Relaxed structures from a DFT study of the asymmetric 43.2° grain boundary (5 -8 4)/(-10 -2 1) (Σ35) in CsCl-type NiAl

They can include metastable forms and reference structures, such as a clean host or a free molecule. Learned potentials proposed many of the starting structures, and made any amorphous part.

A form of the boundary (107 Al and 107 Ni atoms), relaxed in r2SCAN:
214
Lattice="6.4036 0 -0.001 0 13.1234 0.0102 2.1812 4.2571 30.5645" pbc="T T T"
Al 1.258 8.102 0.048
Ni 5.724 9.634 0.14
Al 3.833 11.227 0.311
Ni 1.915 12.806 0.514
Al 6.426 1.273 0.746
Ni 4.519 2.845 0.949
Al 2.595 4.406 1.094
Ni 0.657 5.977 1.17
Al 5.109 7.487 1.234
Ni 3.176 9.025 1.248
Al 1.253 10.602 1.393
Ni 5.733 12.213 1.665
Al 3.841 0.653 1.873
Ni 1.95 2.223 2.09
Al 6.452 3.788 2.207
Ni 4.527 5.336 2.36
Al 2.589 6.876 2.382
Ni 0.624 8.421 2.418
Al 5.068 9.963 2.5
Ni 3.173 11.561 2.636
Al 1.251 13.175 2.926
Ni 5.762 1.608 3.137
Al 3.89 3.161 3.35
Ni 1.998 4.718 3.488
Al 6.457 6.286 3.561
Al 2.539 9.347 3.619
Ni 0.569 10.857 3.646
Ni 4.492 7.802 3.66
Al 5.178 12.503 4.112
Ni 3.221 1 4.245
Al 1.345 2.529 4.518
Ni 5.847 4.106 4.529
Ni 2.001 7.215 4.75
Al 3.955 5.633 4.774
Al 6.407 8.821 4.819
Ni 4.384 10.281 4.798
Al 2.327 11.822 4.874
Al 5.259 1.875 5.6
Ni 3.401 3.467 5.782
Al 1.432 5.035 5.801
Ni 5.85 6.682 5.942
Ni 1.966 9.694 5.944
Ni 6.355 11.311 6.005
Al 3.914 8.142 6.141
Ni 1.185 13.799 6.085
Ni 3.936 12.801 6.196
Ni 5.865 4.424 6.975
Al 1.443 7.492 7.081
Al 4.249 10.619 7.121
Ni 3.457 5.858 7.17
Ni 6.032 8.996 7.168
Al 1.821 11.8 7.394
Al 3.026 1.308 7.599
Al 5.745 13.084 7.57
Al 6.892 2.435 7.859
Al 4.113 3.653 8.22
Ni 2.309 9.573 8.332
Al 1.623 4.924 8.488
Al 5.542 6.333 8.534
Ni 6.287 10.944 8.608
Ni 3.731 12.236 8.811
Al 3.063 7.425 9.139
Ni 1.156 13.459 9.06
Ni 4.922 1.535 9.318
Al 6.807 8.666 9.454
Ni 2.342 2.72 9.551
Ni 6.13 4.02 9.656
Al 4.325 9.912 9.704
Ni 3.622 5.269 9.996
Al 1.787 11.232 10.066
Ni 1.003 6.47 10.341
Al 5.625 12.499 10.324
Al 3.04 13.732 10.59
Ni 4.933 7.688 10.682
Al 6.833 1.873 10.81
Ni 2.386 8.984 10.926
Al 4.273 3.106 11.067
Ni 6.222 10.272 11.241
Al 1.697 4.329 11.307
Ni 3.7 11.534 11.523
Al 5.537 5.532 11.591
Ni 1.123 12.803 11.839
Al 2.972 6.79 11.894
Ni 4.957 14.05 12.105
Al 6.85 8.059 12.2
Ni 2.362 2.173 12.342
Al 4.298 9.316 12.482
Ni 6.192 3.398 12.611
Al 1.754 10.578 12.775
Ni 3.623 4.632 12.89
Al 5.598 11.833 13.069
Ni 1.057 5.865 13.159
Al 3.034 13.085 13.343
Ni 4.913 7.12 13.428
Al 6.864 14.345 13.623
Ni 2.366 8.387 13.71
Al 4.287 2.469 13.888
Ni 6.22 9.642 14.007
Al 1.709 3.707 14.158
Ni 3.672 10.888 14.32
Al 5.546 4.948 14.432
Ni 1.116 12.142 14.6
Al 2.987 6.203 14.707
Ni 4.948 13.399 14.856
Al 6.841 7.456 14.993
Ni 2.377 14.648 15.122
Al 4.29 8.702 15.281
Ni 6.203 2.756 15.439
Al 1.739 9.949 15.569
Ni 3.632 4.005 15.706
Al 5.593 11.202 15.855
Ni 7.464 5.263 15.962
Al 3.034 12.457 16.129
Ni 4.908 6.517 16.241
Al 6.871 13.697 16.404
Ni 2.36 7.762 16.554
Al 4.293 14.935 16.674
Al 1.715 3.059 16.939
Ni 6.213 9.017 16.852
Ni 3.667 10.284 17.133
Al 5.546 4.32 17.219
Ni 7.523 11.539 17.403
Al 2.982 5.571 17.493
Ni 4.957 12.772 17.672
Al 6.825 6.826 17.786
Ni 2.388 14.006 17.951
Al 4.282 8.089 18.08
Ni 6.218 15.231 18.219
Al 1.73 9.345 18.362
Ni 3.623 3.355 18.457
Ni 7.457 4.601 18.723
Al 5.608 10.614 18.667
Ni 4.88 5.87 19.038
Al 3.043 11.872 18.97
Ni 2.358 7.132 19.321
Al 6.883 13.076 19.254
Al 4.307 14.298 19.495
Ni 6.194 8.421 19.635
Al 1.747 15.531 19.752
Ni 3.647 9.717 19.88
Al 5.54 3.673 19.972
Al 2.954 4.905 20.237
Ni 7.577 10.934 20.22
Al 6.793 6.172 20.495
Ni 4.958 12.136 20.565
Al 4.255 7.493 20.858
Ni 2.45 13.385 20.905
Ni 6.238 14.684 21.011
Al 1.773 8.738 21.108
Ni 3.658 15.869 21.243
Al 5.517 9.979 21.423
Ni 7.424 3.946 21.502
Ni 4.849 5.168 21.751
Ni 2.293 6.461 21.953
Al 3.038 11.071 22.028
Al 6.957 12.481 22.073
Ni 6.271 7.831 22.23
Al 4.467 13.751 22.342
Al 1.688 14.969 22.703
Al 2.835 4.32 22.991
Al 5.554 16.096 22.962
Al 6.759 5.605 23.167
Al 4.331 6.785 23.441
Ni 2.548 8.408 23.394
Ni 5.122 11.546 23.392
Al 7.137 9.912 23.48
Ni 2.715 12.98 23.587
Ni 4.643 4.603 24.366
Al 4.666 9.262 24.42
Ni 7.395 3.605 24.477
Ni 2.225 6.093 24.557
Ni 6.614 7.71 24.617
Ni 2.73 10.723 24.62
Al 7.148 12.369 24.76
Ni 5.178 13.937 24.78
Al 3.321 15.529 24.961
Al 6.253 5.583 25.688
Al 2.172 8.584 25.743
Ni 4.196 7.123 25.763
Ni 6.579 10.189 25.812
Al 4.625 11.772 25.788
Ni 2.733 13.298 26.033
Al 7.235 14.875 26.043
Ni 5.359 16.405 26.317
Al 3.402 4.902 26.45
Ni 8.011 6.548 26.915
Al 6.041 8.057 26.943
Ni 4.088 9.603 26.902
Al 2.123 11.118 27.001
Ni 6.582 12.687 27.074
Al 4.69 14.243 27.211
Ni 2.818 15.796 27.425
Al 7.329 4.23 27.636
Ni 5.406 5.844 27.926
Al 3.512 7.442 28.061
Ni 7.955 8.983 28.144
Al 5.991 10.528 28.179
Ni 4.053 12.068 28.202
Al 2.128 13.617 28.355
Ni 6.63 15.181 28.472
Al 4.739 16.751 28.689
Ni 2.847 5.191 28.897
Al 7.327 6.802 29.169
Ni 5.404 8.379 29.313
Al 3.471 9.917 29.327
Ni 7.923 11.427 29.392
Al 5.985 12.998 29.468
Ni 4.06 14.56 29.613
Al 2.154 16.132 29.815
Ni 6.665 4.598 30.048
Al 4.747 6.177 30.251
Ni 2.856 7.77 30.422
Al 7.322 9.302 30.513
Ni 5.383 10.819 30.565
